Relaxed structures from a DFT study of the etch step (*O)2SiF2 + SF4(g) → (*O)SiF3 + *OSF3 (SF4 breaking the Si-O back bond; once the site has reacted with 1 HF) on α-cristobalite SiO2(101) with 4.9 single silanols per nm²

They can include metastable forms, forms that only their symmetry keeps from distorting, and reference structures, such as a clean host or a free molecule. Many lattices were held, and may come from another functional. Learned potentials proposed many of the starting structures, and made any amorphous part.

A slab (6 F, 16 H, 63 O, 1 S and 32 Si atoms), relaxed in r2SCAN+rVV10 with the first 40 atoms held:
118
Lattice="12.8567 0 0 -2.0524 12.6918 0 0 0 25" pbc="T T F"
H 7.08 2.814 6
H 3.353 5.987 6
H -0.375 9.16 6
H 8.755 12.333 6
H 1.73 0.184 6.474
H 10.859 3.357 6.474
H 7.132 6.53 6.474
H 3.405 9.703 6.474
O 5.86 1.102 7.332
O 2.133 4.275 7.332
O 11.262 7.448 7.332
O 7.535 10.621 7.332
Si 6.589 2.542 7.355
Si 2.862 5.715 7.355
Si -0.866 8.888 7.355
Si 8.264 12.061 7.355
Si 2.254 0.295 7.843
O 9.267 0.518 7.774
Si 11.383 3.467 7.843
O 5.539 3.691 7.774
Si 7.656 6.64 7.843
O 1.812 6.864 7.774
Si 3.929 9.813 7.843
O 10.941 10.037 7.774
O 0 2.816 7.898
O 9.129 5.989 7.898
O 5.402 9.162 7.898
O 1.675 12.335 7.898
Si 5.232 0.017 8.345
O 2.383 1.84 8.29
Si 1.505 3.19 8.345
O 11.512 5.013 8.29
Si 10.634 6.363 8.345
O 7.785 8.186 8.29
Si 6.907 9.536 8.345
O 4.058 11.358 8.29
O 7.806 2.577 8.414
O 4.078 5.75 8.414
O 0.351 8.923 8.414
O 9.481 12.096 8.414
Si 9.107 1.72 8.85
Si 1.652 8.067 8.849
O 10.408 2.673 8.868
Si 5.375 4.892 8.85
O 6.68 5.843 8.864
O 2.953 9.026 8.862
Si 10.78 11.235 8.851
O -0.774 12.193 8.864
O 5.299 0.636 9.841
O 1.495 3.843 9.822
O 10.654 7.005 9.826
O 6.957 10.153 9.828
O 8.911 1.121 10.346
O 5.143 4.3 10.332
O 1.469 7.505 10.349
O 10.591 10.642 10.339
H 5.293 11.878 10.806
Si 4.556 0.495 11.266
O -0.002 2.274 11.295
Si 0.816 3.672 11.274
O 9.043 5.513 11.262
Si 9.953 6.852 11.27
O 5.507 8.526 11.346
Si 6.25 9.961 11.272
O 1.737 11.768 11.295
O 5.162 11.158 11.435
O 3.497 1.701 11.478
O -0.164 4.91 11.594
O 9.012 8.13 11.562
Si 9.392 1.473 11.862
Si 5.639 4.501 11.862
Si 1.953 7.748 11.875
Si 11.067 10.918 11.864
O 7.108 3.851 12.038
O 9.555 3.061 12.079
O 3.404 7.1 12.129
O -0.318 10.309 12.122
O -1.674 12.505 12.134
O 10.824 0.806 12.182
O 5.771 6.061 12.238
O 2.079 9.32 12.232
Si 8.622 4.362 12.319
O 5.648 0.654 12.444
Si 12.385 1.16 12.374
O 1.989 3.678 12.392
O 11.096 6.805 12.415
Si 4.954 7.446 12.427
O 7.403 10.059 12.403
Si 1.229 10.679 12.385
Si 3.291 2.768 12.69
Si 8.735 9.206 12.746
O 4.591 3.72 12.82
Si -0.394 6.017 12.764
O 0.867 7.031 12.831
O 8.298 0.83 12.853
O 10.004 10.212 12.855
Si 6.857 0.585 13.486
O 8.822 4.994 13.797
O -0.219 1.704 13.891
O 5.102 8.016 13.932
O 1.437 11.335 13.865
O 2.909 1.989 14.072
O 8.408 8.449 14.146
H 0.71 1.79 14.161
O -0.603 5.338 14.221
H 5.991 8.217 14.25
H 3.349 1.155 14.274
H 8.847 7.609 14.322
F 4.763 11.905 14.26
H 2.158 10.977 14.392
H 9.09 4.371 14.487
F 6.583 1.688 14.579
H 0.191 5.159 14.729
F 9.581 2.651 15.144
F 10.436 0.572 15.298
S 10.884 1.885 15.998
F 11.989 1.005 16.852
F 9.937 1.845 17.24

A slab (6 F, 16 H, 63 O, 1 S and 32 Si atoms), relaxed in r2SCAN+rVV10 with the first 40 atoms held:
118
Lattice="12.8567 0 0 -2.0524 12.6918 0 0 0 25" pbc="T T F"
H 7.08 2.814 6
H 3.353 5.987 6
H -0.375 9.16 6
H 8.755 12.333 6
H 1.73 0.184 6.474
H 10.859 3.357 6.474
H 7.132 6.53 6.474
H 3.405 9.703 6.474
O 5.86 1.102 7.332
O 2.133 4.275 7.332
O 11.262 7.448 7.332
O 7.535 10.621 7.332
Si 6.589 2.542 7.355
Si 2.862 5.715 7.355
Si -0.866 8.888 7.355
Si 8.264 12.061 7.355
Si 2.254 0.295 7.843
O 9.267 0.518 7.774
Si 11.383 3.467 7.843
O 5.539 3.691 7.774
Si 7.656 6.64 7.843
O 1.812 6.864 7.774
Si 3.929 9.813 7.843
O 10.941 10.037 7.774
O 0 2.816 7.898
O 9.129 5.989 7.898
O 5.402 9.162 7.898
O 1.675 12.335 7.898
Si 5.232 0.017 8.345
O 2.383 1.84 8.29
Si 1.505 3.19 8.345
O 11.512 5.013 8.29
Si 10.634 6.363 8.345
O 7.785 8.186 8.29
Si 6.907 9.536 8.345
O 4.058 11.358 8.29
O 7.806 2.577 8.414
O 4.078 5.75 8.414
O 0.351 8.923 8.414
O 9.481 12.096 8.414
Si 10.778 11.237 8.847
Si 9.098 1.712 8.861
O 10.406 2.662 8.873
Si 5.378 4.895 8.855
O 6.68 5.853 8.862
Si 1.647 8.064 8.854
O 2.954 9.02 8.865
O -0.774 12.191 8.866
O 5.286 0.657 9.816
O 1.573 3.852 9.813
O 10.677 7.024 9.814
O 6.94 10.194 9.82
O 1.441 7.484 10.345
O 10.539 10.658 10.332
O 8.867 1.088 10.361
O 5.207 4.348 10.363
H 5.471 11.976 10.899
O 0.157 2.161 11.186
Si 4.785 0.456 11.345
Si 0.934 3.579 11.263
O 9.247 5.397 11.259
Si 10.061 6.791 11.283
Si 6.423 9.978 11.326
O 5.48 8.681 11.4
O 1.96 11.728 11.411
O -0.097 4.764 11.623
O 5.536 11.357 11.644
O 3.758 1.657 11.705
O 9.066 8 11.658
O -0.203 10.26 11.846
Si -1.688 10.863 11.811
Si 9.442 1.384 11.86
Si 5.726 4.602 11.88
Si 1.981 7.679 11.861
O 10.929 0.769 12.017
O 3.468 7.059 11.993
O 9.584 2.964 12.108
O 7.185 3.954 12.1
O 5.872 6.179 12.224
O -1.586 12.432 12.182
O 6.093 0.565 12.261
Si 12.484 1.106 12.294
O 2.111 9.23 12.266
O 2.085 3.566 12.395
Si 8.732 4.317 12.352
O 11.25 6.785 12.374
Si 4.965 7.502 12.404
O 7.617 9.987 12.38
Si 1.283 10.617 12.382
Si 3.459 2.81 12.799
Si -0.311 5.903 12.758
O 0.983 6.867 12.844
Si 8.921 9.127 12.816
O 4.674 3.875 12.867
O 10.209 10.097 12.86
O 8.519 0.691 13.029
Si 4.956 12.338 13.318
F 3.818 11.135 13.507
O -0.186 1.748 13.785
O 8.931 4.865 13.863
O 5.146 8.015 13.932
O 1.135 11.141 13.909
H 9.828 5.09 14.147
H 4.851 8.911 14.136
F 6.021 11.326 14.143
H 0.701 1.658 14.16
O -0.688 5.207 14.18
O 3.136 2.186 14.266
O 8.747 8.512 14.296
H 1.986 11.259 14.346
H -0.269 4.364 14.385
H 7.946 8.011 14.483
F 8.41 12.342 14.463
F 6.608 0.496 14.663
H 3.842 1.714 14.718
F 9.992 1.909 14.812
S 9.339 0.523 15.035
F 9.912 0.402 16.517

A slab (6 F, 16 H, 63 O, 1 S and 32 Si atoms), relaxed in r2SCAN+rVV10 with the first 40 atoms held:
118
Lattice="12.8567 0 0 -2.0524 12.6918 0 0 0 25" pbc="T T F"
H 7.08 2.814 6
H 3.353 5.987 6
H -0.375 9.16 6
H 8.755 12.333 6
H 1.73 0.184 6.474
H 10.859 3.357 6.474
H 7.132 6.53 6.474
H 3.405 9.703 6.474
O 5.86 1.102 7.332
O 2.133 4.275 7.332
O 11.262 7.448 7.332
O 7.535 10.621 7.332
Si 6.589 2.542 7.355
Si 2.862 5.715 7.355
Si -0.866 8.888 7.355
Si 8.264 12.061 7.355
Si 2.254 0.295 7.843
O 9.267 0.518 7.774
Si 11.383 3.467 7.843
O 5.539 3.691 7.774
Si 7.656 6.64 7.843
O 1.812 6.864 7.774
Si 3.929 9.813 7.843
O 10.941 10.037 7.774
O 0 2.816 7.898
O 9.129 5.989 7.898
O 5.402 9.162 7.898
O 1.675 12.335 7.898
Si 5.232 0.017 8.345
O 2.383 1.84 8.29
Si 1.505 3.19 8.345
O 11.512 5.013 8.29
Si 10.634 6.363 8.345
O 7.785 8.186 8.29
Si 6.907 9.536 8.345
O 4.058 11.358 8.29
O 7.806 2.577 8.414
O 4.078 5.75 8.414
O 0.351 8.923 8.414
O 9.481 12.096 8.414
Si 5.375 4.893 8.85
Si 10.771 11.238 8.843
Si 9.104 1.714 8.858
O 10.412 2.66 8.857
O 6.678 5.846 8.863
Si 1.647 8.06 8.85
O 2.949 9.021 8.868
O -0.771 12.181 8.864
O 1.607 3.928 9.773
O 10.681 7.06 9.799
O 6.949 10.135 9.84
O 5.27 0.545 9.894
O 5.171 4.298 10.337
O 1.431 7.454 10.332
O 10.469 10.687 10.325
O 8.941 1.142 10.382
O 0.354 2.166 11.136
Si 0.997 3.644 11.228
O 8.986 5.675 11.203
Si 9.989 6.936 11.248
O 1.575 11.626 11.186
H 5.423 11.975 11.21
Si 4.489 0.301 11.291
O 5.445 8.501 11.309
Si 6.238 9.912 11.274
O 5.154 11.098 11.511
O 3.568 1.59 11.593
O -0.113 4.752 11.588
O 9.131 8.248 11.592
O 9.783 3.272 11.72
Si 9.643 1.663 11.765
Si 5.732 4.478 11.847
Si 11 10.895 11.831
Si 1.899 7.642 11.869
O 11.071 0.951 11.972
O 7.226 3.886 11.973
O -0.475 10.062 11.953
O 3.381 7.052 12.086
O -1.52 12.442 12.145
Si 8.734 4.423 12.19
Si 12.637 1.17 12.274
O 2.173 3.704 12.338
O 5.773 6.037 12.261
O 1.938 9.213 12.25
Si 1.029 10.539 12.259
O 11.145 6.735 12.358
Si 4.929 7.404 12.392
O 7.354 9.971 12.436
O 5.506 0.163 12.573
Si 3.415 2.747 12.728
Si -0.406 5.864 12.731
O 4.77 3.618 12.827
O 0.87 6.856 12.838
Si 8.751 9.248 12.813
O 9.929 10.355 12.904
O 8.707 1.284 13.046
O 0.024 1.834 13.739
O 8.912 4.816 13.748
O 1.109 11.347 13.679
O 5.194 7.938 13.903
Si 3.804 12.061 13.909
F 3.591 10.497 13.955
H 0.931 1.789 14.085
H 9.803 5.008 14.073
O -0.775 5.13 14.133
O 2.99 2.093 14.157
O 8.657 8.508 14.242
H 4.776 8.769 14.155
H -0.424 4.244 14.285
F 5.309 12.155 14.34
F 9.952 0.017 14.544
F 10.242 2.39 14.451
H 7.835 8.058 14.461
H 0.881 10.877 14.486
H 3.571 1.443 14.571
S 9.108 1.327 14.722
F 5.067 0.04 15.106
F 9.625 1.329 16.328

A slab (6 F, 16 H, 63 O, 1 S and 32 Si atoms), relaxed in r2SCAN+rVV10 with the first 40 atoms held:
118
Lattice="12.8567 0 0 -2.0524 12.6918 0 0 0 25" pbc="T T F"
H 7.08 2.814 6
H 3.353 5.987 6
H -0.375 9.16 6
H 8.755 12.333 6
H 1.73 0.184 6.474
H 10.859 3.357 6.474
H 7.132 6.53 6.474
H 3.405 9.703 6.474
O 5.86 1.102 7.332
O 2.133 4.275 7.332
O 11.262 7.448 7.332
O 7.535 10.621 7.332
Si 6.589 2.542 7.355
Si 2.862 5.715 7.355
Si -0.866 8.888 7.355
Si 8.264 12.061 7.355
Si 2.254 0.295 7.843
O 9.267 0.518 7.774
Si 11.383 3.467 7.843
O 5.539 3.691 7.774
Si 7.656 6.64 7.843
O 1.812 6.864 7.774
Si 3.929 9.813 7.843
O 10.941 10.037 7.774
O 0 2.816 7.898
O 9.129 5.989 7.898
O 5.402 9.162 7.898
O 1.675 12.335 7.898
Si 5.232 0.017 8.345
O 2.383 1.84 8.29
Si 1.505 3.19 8.345
O 11.512 5.013 8.29
Si 10.634 6.363 8.345
O 7.785 8.186 8.29
Si 6.907 9.536 8.345
O 4.058 11.358 8.29
O 7.806 2.577 8.414
O 4.078 5.75 8.414
O 0.351 8.923 8.414
O 9.481 12.096 8.414
Si 10.777 11.236 8.843
Si 9.107 1.718 8.852
O 10.408 2.672 8.867
Si 5.378 4.893 8.853
O 6.679 5.848 8.864
Si 1.65 8.068 8.857
O 2.955 9.022 8.862
O -0.773 12.19 8.866
O 5.298 0.626 9.847
O 1.521 3.855 9.813
O 10.624 7.028 9.816
O 6.974 10.146 9.827
O 8.919 1.105 10.346
O 5.184 4.309 10.346
O 10.547 10.641 10.323
O 1.45 7.535 10.369
H 5.373 11.94 10.751
O 0.021 2.257 11.241
Si 4.594 0.463 11.294
Si 0.835 3.658 11.254
O 9.081 5.504 11.283
Si 9.94 6.874 11.271
O 5.427 8.595 11.348
Si 6.244 9.989 11.258
O 1.806 11.72 11.33
O 5.198 11.228 11.38
O 3.531 1.667 11.519
O -0.162 4.883 11.572
O 8.978 8.131 11.592
Si 11.058 10.91 11.83
Si 9.414 1.463 11.86
Si 5.653 4.53 11.884
Si 1.917 7.747 11.91
O 9.569 3.054 12.045
O -0.339 10.263 12.036
O 7.123 3.909 12.126
O 3.382 7.113 12.133
O -1.655 12.492 12.121
O 10.856 0.809 12.178
O 5.755 6.101 12.241
Si 12.421 1.163 12.345
O 2.029 9.305 12.331
O 1.994 3.65 12.382
Si 8.66 4.361 12.356
O 11.12 6.852 12.375
Si 4.931 7.475 12.416
O 7.38 10.053 12.404
Si 1.181 10.68 12.407
O 5.698 0.627 12.459
Si 3.311 2.764 12.702
Si -0.423 5.987 12.735
O 4.593 3.741 12.82
Si 8.724 9.222 12.772
O 9.998 10.232 12.849
O 8.34 0.826 12.874
O 0.857 6.968 12.851
Si 6.912 0.453 13.486
O -0.142 1.733 13.848
O 8.851 4.877 13.872
O 5.248 7.985 13.927
O 1.285 11.412 13.851
H 0.797 1.755 14.104
O 2.926 2.018 14.1
O -0.795 5.261 14.142
F 4.887 11.702 14.12
H 9.745 5.071 14.183
O 8.593 8.56 14.236
H 4.915 8.845 14.203
H 3.417 1.227 14.35
H -0.301 4.479 14.407
H 0.52 11.355 14.443
H 7.755 8.137 14.455
F 6.617 1.43 14.686
F -1.076 11.803 15.261
S 10.028 11.937 15.293
F 8.399 12.035 15.503
F 10.03 10.599 16.075
F 12.272 0.237 16.475

A slab (6 F, 16 H, 63 O, 1 S and 32 Si atoms), relaxed in r2SCAN+rVV10 with the first 40 atoms held:
118
Lattice="12.8567 0 0 -2.0524 12.6918 0 0 0 25" pbc="T T F"
H 7.08 2.814 6
H 3.353 5.987 6
H -0.375 9.16 6
H 8.755 12.333 6
H 1.73 0.184 6.474
H 10.859 3.357 6.474
H 7.132 6.53 6.474
H 3.405 9.703 6.474
O 5.86 1.102 7.332
O 2.133 4.275 7.332
O 11.262 7.448 7.332
O 7.535 10.621 7.332
Si 6.589 2.542 7.355
Si 2.862 5.715 7.355
Si -0.866 8.888 7.355
Si 8.264 12.061 7.355
Si 2.254 0.295 7.843
O 9.267 0.518 7.774
Si 11.383 3.467 7.843
O 5.539 3.691 7.774
Si 7.656 6.64 7.843
O 1.812 6.864 7.774
Si 3.929 9.813 7.843
O 10.941 10.037 7.774
O 0 2.816 7.898
O 9.129 5.989 7.898
O 5.402 9.162 7.898
O 1.675 12.335 7.898
Si 5.232 0.017 8.345
O 2.383 1.84 8.29
Si 1.505 3.19 8.345
O 11.512 5.013 8.29
Si 10.634 6.363 8.345
O 7.785 8.186 8.29
Si 6.907 9.536 8.345
O 4.058 11.358 8.29
O 7.806 2.577 8.414
O 4.078 5.75 8.414
O 0.351 8.923 8.414
O 9.481 12.096 8.414
Si 10.778 11.235 8.849
Si 9.107 1.723 8.85
O 10.411 2.673 8.87
Si 5.373 4.891 8.851
O 6.679 5.842 8.864
Si 1.652 8.067 8.853
O 2.952 9.028 8.862
O -0.773 12.19 8.865
O 5.311 0.612 9.849
O 1.498 3.85 9.817
O 10.668 7.008 9.823
O 6.954 10.155 9.827
O 5.138 4.292 10.329
O 10.56 10.643 10.333
O 8.907 1.155 10.36
O 1.473 7.511 10.354
H 5.22 11.797 10.733
O 9.09 5.454 11.216
Si 4.586 0.472 11.286
O 0.067 2.221 11.276
Si 0.842 3.648 11.276
Si 9.975 6.814 11.266
O 5.518 8.512 11.339
Si 6.262 9.945 11.276
O 1.759 11.751 11.327
O 3.533 1.679 11.499
O 5.191 11.157 11.454
O -0.175 4.847 11.623
O 9.004 8.067 11.571
Si 9.411 1.462 11.873
Si 5.647 4.49 11.855
Si 1.949 7.726 11.89
Si 11.064 10.873 11.854
O 7.121 3.84 12.007
O -0.319 10.247 12.046
O 3.411 7.09 12.121
O 10.854 0.798 12.152
O 9.563 3.041 12.187
O 5.783 6.049 12.228
O -1.663 12.452 12.172
Si 8.624 4.36 12.311
O 2.065 9.294 12.282
O 5.698 0.622 12.446
Si 12.42 1.128 12.358
O 2.026 3.665 12.375
O 11.109 6.761 12.416
Si 4.961 7.432 12.423
O 7.422 10.03 12.399
Si 1.21 10.653 12.381
Si 3.316 2.755 12.702
Si 8.739 9.153 12.748
O 4.621 3.702 12.829
Si -0.381 5.964 12.796
O 0.865 6.993 12.826
O 8.355 0.794 12.894
O 10.019 10.147 12.851
Si 6.9 0.487 13.488
O 8.765 5.063 13.767
O 1.366 11.372 13.839
O -0.224 1.706 13.871
O 5.12 7.997 13.927
O 2.926 1.977 14.08
O 8.403 8.398 14.147
H 0.689 1.857 14.165
H 6.011 8.194 14.243
F 4.837 11.791 14.221
H 3.339 1.124 14.259
O -0.454 5.325 14.268
H 8.768 7.514 14.276
H 9.171 4.543 14.477
H 11.71 4.704 14.526
F 6.638 1.558 14.622
H 1.458 10.806 14.611
F 10.398 3.575 15.348
S 10.447 1.768 15.374
F 10.509 0.156 15.577
F 9.203 1.847 16.305
F 11.556 1.94 16.44

A slab (6 F, 16 H, 63 O, 1 S and 32 Si atoms), relaxed in r2SCAN+rVV10 with the first 40 atoms held:
118
Lattice="12.8567 0 0 -2.0524 12.6918 0 0 0 25" pbc="T T F"
H 7.08 2.814 6
H 3.353 5.987 6
H -0.375 9.16 6
H 8.755 12.333 6
H 1.73 0.184 6.474
H 10.859 3.357 6.474
H 7.132 6.53 6.474
H 3.405 9.703 6.474
O 5.86 1.102 7.332
O 2.133 4.275 7.332
O 11.262 7.448 7.332
O 7.535 10.621 7.332
Si 6.589 2.542 7.355
Si 2.862 5.715 7.355
Si -0.866 8.888 7.355
Si 8.264 12.061 7.355
Si 2.254 0.295 7.843
O 9.267 0.518 7.774
Si 11.383 3.467 7.843
O 5.539 3.691 7.774
Si 7.656 6.64 7.843
O 1.812 6.864 7.774
Si 3.929 9.813 7.843
O 10.941 10.037 7.774
O 0 2.816 7.898
O 9.129 5.989 7.898
O 5.402 9.162 7.898
O 1.675 12.335 7.898
Si 5.232 0.017 8.345
O 2.383 1.84 8.29
Si 1.505 3.19 8.345
O 11.512 5.013 8.29
Si 10.634 6.363 8.345
O 7.785 8.186 8.29
Si 6.907 9.536 8.345
O 4.058 11.358 8.29
O 7.806 2.577 8.414
O 4.078 5.75 8.414
O 0.351 8.923 8.414
O 9.481 12.096 8.414
Si 9.107 1.723 8.85
O 10.411 2.672 8.87
Si 5.373 4.891 8.851
O 6.679 5.842 8.864
Si 1.652 8.066 8.853
O 2.952 9.028 8.862
Si 10.778 11.235 8.851
O -0.773 12.19 8.865
O 5.311 0.612 9.849
O 1.497 3.848 9.818
O 10.67 7.006 9.823
O 6.952 10.153 9.828
O 5.137 4.291 10.328
O 10.562 10.646 10.336
O 8.906 1.157 10.36
O 1.472 7.509 10.353
H 5.215 11.788 10.734
O 9.092 5.45 11.211
Si 4.583 0.468 11.284
O 0.067 2.216 11.276
Si 0.842 3.644 11.276
Si 9.976 6.81 11.265
O 5.52 8.506 11.34
Si 6.263 9.94 11.278
O 1.758 11.745 11.323
O 3.53 1.674 11.497
O 5.191 11.152 11.459
O -0.176 4.843 11.622
O 9.004 8.063 11.568
Si 9.409 1.461 11.873
Si 5.646 4.485 11.854
Si 1.949 7.722 11.889
Si 11.064 10.871 11.859
O 7.121 3.836 12.003
O 10.851 0.796 12.15
O 3.411 7.086 12.12
O -0.318 10.249 12.052
O 9.563 3.04 12.19
O 5.781 6.044 12.229
O -1.667 12.45 12.182
Si 8.622 4.359 12.309
O 2.066 9.289 12.281
O 5.694 0.618 12.444
Si 12.417 1.128 12.359
O 2.025 3.66 12.377
O 11.107 6.755 12.417
Si 4.96 7.428 12.423
O 7.423 10.025 12.4
Si 1.213 10.649 12.382
Si 3.316 2.75 12.702
Si 8.739 9.146 12.748
O 4.622 3.696 12.827
Si -0.381 5.96 12.796
O 0.865 6.988 12.825
O 8.352 0.794 12.893
O 10.018 10.141 12.851
Si 6.896 0.489 13.486
O 8.757 5.064 13.763
O 1.377 11.364 13.841
O -0.236 1.712 13.872
O 5.115 7.993 13.928
O 2.928 1.974 14.081
O 8.404 8.385 14.144
H 0.675 1.866 14.169
H 6.006 8.188 14.247
F 4.835 11.795 14.223
H 3.347 1.126 14.27
O -0.451 5.318 14.268
H 8.761 7.497 14.268
H 9.167 4.546 14.474
H 11.705 4.708 14.529
F 6.632 1.563 14.616
H 1.541 10.798 14.6
F 10.386 3.583 15.349
S 10.438 1.774 15.366
F 10.503 0.162 15.565
F 9.187 1.846 16.288
F 11.541 1.945 16.44

A slab (6 F, 16 H, 63 O, 1 S and 32 Si atoms), relaxed in r2SCAN+rVV10 with the first 40 atoms held:
118
Lattice="12.8567 0 0 -2.0524 12.6918 0 0 0 25" pbc="T T F"
H 7.08 2.814 6
H 3.353 5.987 6
H -0.375 9.16 6
H 8.755 12.333 6
H 1.73 0.184 6.474
H 10.859 3.357 6.474
H 7.132 6.53 6.474
H 3.405 9.703 6.474
O 5.86 1.102 7.332
O 2.133 4.275 7.332
O 11.262 7.448 7.332
O 7.535 10.621 7.332
Si 6.589 2.542 7.355
Si 2.862 5.715 7.355
Si -0.866 8.888 7.355
Si 8.264 12.061 7.355
Si 2.254 0.295 7.843
O 9.267 0.518 7.774
Si 11.383 3.467 7.843
O 5.539 3.691 7.774
Si 7.656 6.64 7.843
O 1.812 6.864 7.774
Si 3.929 9.813 7.843
O 10.941 10.037 7.774
O 0 2.816 7.898
O 9.129 5.989 7.898
O 5.402 9.162 7.898
O 1.675 12.335 7.898
Si 5.232 0.017 8.345
O 2.383 1.84 8.29
Si 1.505 3.19 8.345
O 11.512 5.013 8.29
Si 10.634 6.363 8.345
O 7.785 8.186 8.29
Si 6.907 9.536 8.345
O 4.058 11.358 8.29
O 7.806 2.577 8.414
O 4.078 5.75 8.414
O 0.351 8.923 8.414
O 9.481 12.096 8.414
Si 9.107 1.72 8.845
Si 10.779 11.236 8.85
O 10.408 2.672 8.868
Si 5.381 4.893 8.853
O 6.68 5.85 8.862
Si 1.65 8.066 8.854
O 2.952 9.024 8.863
O -0.773 12.192 8.864
O 5.282 0.622 9.85
O 1.497 3.851 9.818
O 10.637 7.04 9.806
O 6.961 10.158 9.824
O 8.905 1.104 10.335
O 5.217 4.296 10.343
O 10.574 10.654 10.339
O 1.457 7.501 10.354
H 5.351 11.958 10.736
Si 4.571 0.515 11.298
O 0.014 2.265 11.282
Si 0.821 3.67 11.27
O 9.094 5.531 11.287
Si 9.947 6.905 11.253
Si 6.235 10.019 11.263
O 5.442 8.617 11.364
O 5.193 11.26 11.385
O 1.728 11.803 11.375
O 3.54 1.748 11.505
O -0.18 4.895 11.595
O 8.976 8.156 11.552
Si 9.406 1.476 11.838
Si 5.682 4.564 11.876
Si 1.938 7.735 11.886
Si 11.065 10.917 11.859
O 9.589 3.068 12.006
O 3.396 7.102 12.128
O -0.327 10.286 12.088
O 10.834 0.803 12.162
O 7.149 3.944 12.165
O 5.794 6.14 12.18
O 2.051 9.306 12.248
O -1.664 12.5 12.154
Si 12.395 1.16 12.37
O 1.989 3.69 12.389
Si 8.696 4.376 12.352
O 11.127 6.913 12.359
Si 4.937 7.492 12.424
O 7.387 10.102 12.395
Si 1.211 10.673 12.41
O 5.68 0.678 12.457
Si 3.323 2.832 12.703
Si -0.428 6.028 12.734
Si 8.71 9.239 12.737
O 4.607 3.808 12.821
O 0.866 6.991 12.846
O 8.317 0.895 12.866
O 10 10.215 12.852
Si 6.893 0.523 13.487
O -0.239 1.736 13.879
O 8.974 4.864 13.873
O 5.081 8.019 13.943
O 1.405 11.308 13.896
O 2.969 2.093 14.11
O 8.358 8.496 14.138
H 0.675 1.74 14.202
H 9.9 4.923 14.161
O -0.856 5.369 14.153
F 4.856 11.794 14.153
H 5.963 8.244 14.263
H 8.905 7.761 14.432
H 3.597 1.462 14.474
H -0.432 4.587 14.519
H 1.658 10.714 14.607
F 6.595 1.541 14.659
F 9.362 0.487 15.611
S 10.149 1.954 15.598
F 10.957 3.428 15.821
F 11.21 1.321 16.544
F 9.1 2.465 16.627

A slab (6 F, 16 H, 63 O, 1 S and 32 Si atoms), relaxed in r2SCAN+rVV10 with the first 40 atoms held:
118
Lattice="12.8567 0 0 -2.0524 12.6918 0 0 0 25" pbc="T T F"
H 7.08 2.814 6
H 3.353 5.987 6
H -0.375 9.16 6
H 8.755 12.333 6
H 1.73 0.184 6.474
H 10.859 3.357 6.474
H 7.132 6.53 6.474
H 3.405 9.703 6.474
O 5.86 1.102 7.332
O 2.133 4.275 7.332
O 11.262 7.448 7.332
O 7.535 10.621 7.332
Si 6.589 2.542 7.355
Si 2.862 5.715 7.355
Si -0.866 8.888 7.355
Si 8.264 12.061 7.355
Si 2.254 0.295 7.843
O 9.267 0.518 7.774
Si 11.383 3.467 7.843
O 5.539 3.691 7.774
Si 7.656 6.64 7.843
O 1.812 6.864 7.774
Si 3.929 9.813 7.843
O 10.941 10.037 7.774
O 0 2.816 7.898
O 9.129 5.989 7.898
O 5.402 9.162 7.898
O 1.675 12.335 7.898
Si 5.232 0.017 8.345
O 2.383 1.84 8.29
Si 1.505 3.19 8.345
O 11.512 5.013 8.29
Si 10.634 6.363 8.345
O 7.785 8.186 8.29
Si 6.907 9.536 8.345
O 4.058 11.358 8.29
O 7.806 2.577 8.414
O 4.078 5.75 8.414
O 0.351 8.923 8.414
O 9.481 12.096 8.414
Si 9.1 1.716 8.847
Si 1.652 8.064 8.85
Si 10.774 11.236 8.844
O 10.409 2.666 8.872
Si 5.381 4.893 8.853
O 6.684 5.846 8.864
O 2.951 9.023 8.867
O -0.776 12.19 8.869
O 1.56 3.894 9.792
O 10.681 7.035 9.81
O 6.953 10.178 9.819
O 5.222 0.608 9.864
O 5.226 4.296 10.348
O 1.465 7.462 10.338
O 10.522 10.646 10.324
O 8.882 1.132 10.351
O 9.332 5.305 11.206
O 5.648 8.399 11.235
Si 4.563 0.405 11.327
O 0.444 2.121 11.298
Si 1.016 3.631 11.277
Si 10.05 6.754 11.262
Si 6.278 9.893 11.263
O 1.687 11.697 11.349
O 8.992 7.912 11.637
O 5.07 10.897 11.57
O 11.127 0.758 11.705
O 3.541 1.627 11.664
O -0.119 4.717 11.65
Si 9.629 1.339 11.762
Si 11.095 10.76 11.827
Si 5.8 4.478 11.855
Si 2.015 7.637 11.852
O -0.316 10.048 11.904
H 5.16 11.809 11.87
O 7.282 3.859 12.022
O 3.495 7.028 12.013
O 9.688 2.884 12.208
Si 12.615 1.036 12.263
O 2.218 3.794 12.34
Si 8.814 4.247 12.322
O 5.889 6.027 12.272
O 2.097 9.201 12.259
Si 1.173 10.518 12.323
O -1.531 12.309 12.255
O 11.236 6.779 12.366
Si 5.034 7.398 12.354
O 7.481 9.997 12.357
O 5.736 0.413 12.47
Si -0.323 5.897 12.749
Si 8.753 9.075 12.746
Si 3.445 2.826 12.765
O 4.818 3.658 12.84
O 0.988 6.84 12.824
O 10.068 10.02 12.83
O 8.867 0.449 12.911
O -0.165 1.694 13.76
O 9 4.902 13.8
O 5.107 8.047 13.833
O 1.193 11.144 13.834
F 3.977 11.516 14.132
S 5.291 0.2 14.179
H 9.901 4.891 14.155
O -0.71 5.241 14.192
H 5.977 8.261 14.192
O 8.375 8.401 14.177
O 3.2 2.267 14.269
Si 9.323 0.007 14.381
H 2.385 1.777 14.424
H 8.703 7.512 14.352
F 8.799 12.286 14.418
F 6.509 1.126 14.525
H 12.357 1.132 14.468
H -0.187 4.49 14.489
H 1.296 10.537 14.573
F 6.455 11.482 14.913
F 9.199 1.202 15.39
F 3.044 12.637 15.835
